Relaxed structures: Fm-3m LiCl(100) on I4/mmm OsAl2(001)

4 cells of LiCl(100) on 5 of OsAl2(001), with [01-1] along [2-10]; the film is strained by −2.0% and −2.0% in the plane and +1.6% along its normal. The learned potential PET-MAD placed the film on the substrate, for up to three pairs of terminations. DFT then relaxed up to 6 Å on each side of the interface, with the rest of the substrate held and the rest of the film rigid, and the same atoms of each slab alone.

The interface (60 Al, 32 Cl, 32 Li and 30 Os atoms), relaxed in r2SCAN+rVV10:
154
Lattice="3.1491 6.2982 0 -6.2982 3.1491 0 0 0 57.6" pbc="T T F"
Al -6.293 3.151 6.61
Al -3.144 3.151 6.61
Al 0.006 3.151 6.61
Al -3.144 6.3 6.61
Al 0.006 6.3 6.61
Os -1.569 1.575 7.925
Os -4.718 4.724 7.925
Os -1.569 4.724 7.925
Os 1.58 4.724 7.925
Os -1.569 7.873 7.925
Al -6.295 3.15 9.245
Al -3.146 3.15 9.245
Al 0.004 3.15 9.245
Al -3.146 6.299 9.245
Al 0.004 6.299 9.245
Al -1.573 1.575 10.725
Al -4.722 4.724 10.725
Al -1.573 4.724 10.725
Al 1.576 4.724 10.725
Al -1.573 7.874 10.725
Os 0 0 12.03
Os -3.149 3.149 12.03
Os 0 3.149 12.03
Os -3.149 6.298 12.03
Os 0 6.298 12.03
Al -1.575 1.575 13.367
Al -4.724 4.724 13.367
Al -1.575 4.724 13.367
Al 1.575 4.724 13.367
Al -1.574 7.873 13.367
Al 0 0 14.835
Al -3.149 3.149 14.835
Al 0 3.149 14.835
Al -3.149 6.298 14.835
Al 0 6.298 14.835
Os -1.575 1.575 16.172
Os -4.724 4.724 16.172
Os -1.575 4.724 16.172
Os 1.575 4.724 16.172
Os -1.574 7.873 16.172
Al 0 0 17.509
Al -3.149 3.149 17.509
Al 0 3.149 17.509
Al -3.149 6.298 17.509
Al 0 6.298 17.509
Al -1.575 1.575 18.978
Al -4.724 4.724 18.978
Al -1.574 4.724 18.978
Al 1.575 4.724 18.978
Al -1.574 7.873 18.978
Os 0 0 20.314
Os -3.149 3.149 20.314
Os 0 3.149 20.314
Os -3.149 6.298 20.314
Os 0 6.298 20.314
Al -1.575 1.575 21.652
Al -4.724 4.724 21.652
Al -1.574 4.724 21.652
Al 1.575 4.724 21.652
Al -1.574 7.873 21.652
Al 0 0 23.12
Al -3.149 3.149 23.12
Al 0 3.149 23.12
Al -3.149 6.298 23.12
Al 0 6.298 23.12
Os -1.575 1.575 24.457
Os -4.724 4.724 24.457
Os -1.574 4.724 24.457
Os 1.575 4.724 24.457
Os -1.574 7.873 24.457
Al -0.002 3.149 25.746
Al -3.143 3.163 25.814
Al -3.148 6.285 25.814
Al 0.018 6.295 25.809
Al 3.136 6.296 25.815
Al -1.561 7.864 27.225
Al -1.536 1.611 27.292
Al -1.519 4.691 27.295
Al 1.532 4.677 27.296
Al -4.765 4.765 27.283
Os -3.159 3.157 28.528
Os -3.124 6.294 28.518
Os -3.145 9.423 28.516
Os 0.017 6.315 28.569
Os -0.007 3.141 28.881
Al -4.632 4.647 29.942
Al -1.6 7.893 29.861
Al -1.619 1.48 29.959
Al -1.673 4.806 29.97
Al 1.706 4.762 29.979
Li -0.228 3.11 32.346
Cl 2.026 4.083 32.743
Cl -1.154 5.492 32.817
Cl -2.657 2.352 33.025
Cl -5.773 3.999 33.017
Li 1.264 6.362 33.044
Li -3.424 4.661 33.058
Li -1.881 7.924 33.106
Li -2.599 2.39 35.518
Li -5.802 4.008 35.507
Cl -3.429 4.774 35.544
Cl -0.272 3.193 35.598
Li -1.067 5.499 35.583
Cl 1.284 6.306 35.553
Li -4.256 7.109 35.605
Cl -1.874 7.878 35.551
Cl -2.623 2.382 38.143
Li -0.261 3.17 38.143
Cl -5.772 3.957 38.143
Li -3.41 4.744 38.143
Cl -1.048 5.532 38.143
Li 1.314 6.319 38.143
Cl -4.197 7.106 38.143
Li -1.835 7.893 38.143
Li -2.623 2.382 40.726
Cl -0.261 3.17 40.726
Li -5.772 3.957 40.726
Cl -3.41 4.744 40.726
Li -1.048 5.532 40.726
Cl 1.314 6.319 40.726
Li -4.197 7.106 40.726
Cl -1.835 7.893 40.726
Cl -2.623 2.382 43.308
Li -0.261 3.17 43.308
Cl -5.772 3.957 43.308
Li -3.41 4.744 43.308
Cl -1.048 5.532 43.308
Li 1.314 6.319 43.308
Cl -4.197 7.106 43.308
Li -1.835 7.893 43.308
Li -2.623 2.382 45.891
Cl -0.261 3.17 45.891
Li -5.772 3.957 45.891
Cl -3.41 4.744 45.891
Li -1.048 5.532 45.891
Cl 1.314 6.319 45.891
Li -4.197 7.106 45.891
Cl -1.835 7.893 45.891
Cl -2.623 2.382 48.444
Cl -5.772 3.957 48.444
Cl -1.048 5.531 48.444
Cl -4.197 7.106 48.444
Li -0.254 3.175 48.512
Li -3.403 4.75 48.512
Li 1.321 6.324 48.512
Li -1.828 7.899 48.512
Li -2.62 2.386 50.895
Li -5.769 3.961 50.895
Li -1.046 5.535 50.895
Li -4.195 7.11 50.895
Cl -0.259 3.17 51.077
Cl -3.408 4.744 51.077
Cl 1.316 6.319 51.077
Cl -1.833 7.894 51.077

The strained slab of Fm-3m LiCl(100) alone (32 Cl and 32 Li atoms), relaxed in r2SCAN+rVV10:
64
Lattice="3.1491 6.2982 0 -6.2982 3.1491 0 0 0 32" pbc="T T F"
Cl -2.526 2.302 6.934
Cl -5.684 3.864 6.935
Cl -0.942 5.445 6.936
Cl -4.095 7.006 6.939
Li -0.163 3.087 7.128
Li -3.312 4.648 7.132
Li 1.404 6.222 7.132
Li -1.737 7.814 7.133
Li -2.524 2.303 9.49
Li -5.677 3.874 9.487
Li -0.946 5.448 9.493
Li -4.098 7.02 9.489
Cl -0.162 3.086 9.573
Cl -3.311 4.662 9.572
Cl 1.412 6.234 9.574
Cl -1.737 7.807 9.574
Cl -2.524 2.297 12.131
Li -0.163 3.084 12.131
Cl -5.673 3.871 12.131
Li -3.312 4.659 12.131
Cl -0.95 5.446 12.131
Li 1.412 6.233 12.131
Cl -4.099 7.021 12.131
Li -1.737 7.808 12.131
Li -2.524 2.297 14.714
Cl -0.163 3.084 14.714
Li -5.673 3.871 14.714
Cl -3.312 4.659 14.714
Li -0.95 5.446 14.714
Cl 1.412 6.233 14.714
Li -4.099 7.021 14.714
Cl -1.737 7.808 14.714
Cl -2.524 2.297 17.297
Li -0.163 3.084 17.297
Cl -5.673 3.871 17.297
Li -3.312 4.659 17.297
Cl -0.95 5.446 17.297
Li 1.412 6.233 17.297
Cl -4.099 7.021 17.297
Li -1.737 7.808 17.297
Li -2.524 2.297 19.879
Cl -0.163 3.084 19.879
Li -5.673 3.871 19.879
Cl -3.312 4.659 19.879
Li -0.95 5.446 19.879
Cl 1.412 6.233 19.879
Li -4.099 7.021 19.879
Cl -1.737 7.808 19.879
Cl -2.524 2.296 22.432
Cl -5.673 3.871 22.432
Cl -0.95 5.446 22.432
Cl -4.099 7.02 22.432
Li -0.156 3.09 22.5
Li -3.305 4.664 22.5
Li 1.419 6.239 22.5
Li -1.73 7.813 22.5
Li -2.522 2.301 24.883
Li -5.671 3.875 24.883
Li -0.947 5.45 24.883
Li -4.096 7.025 24.883
Cl -0.16 3.084 25.066
Cl -3.309 4.659 25.066
Cl 1.414 6.234 25.066
Cl -1.735 7.808 25.066
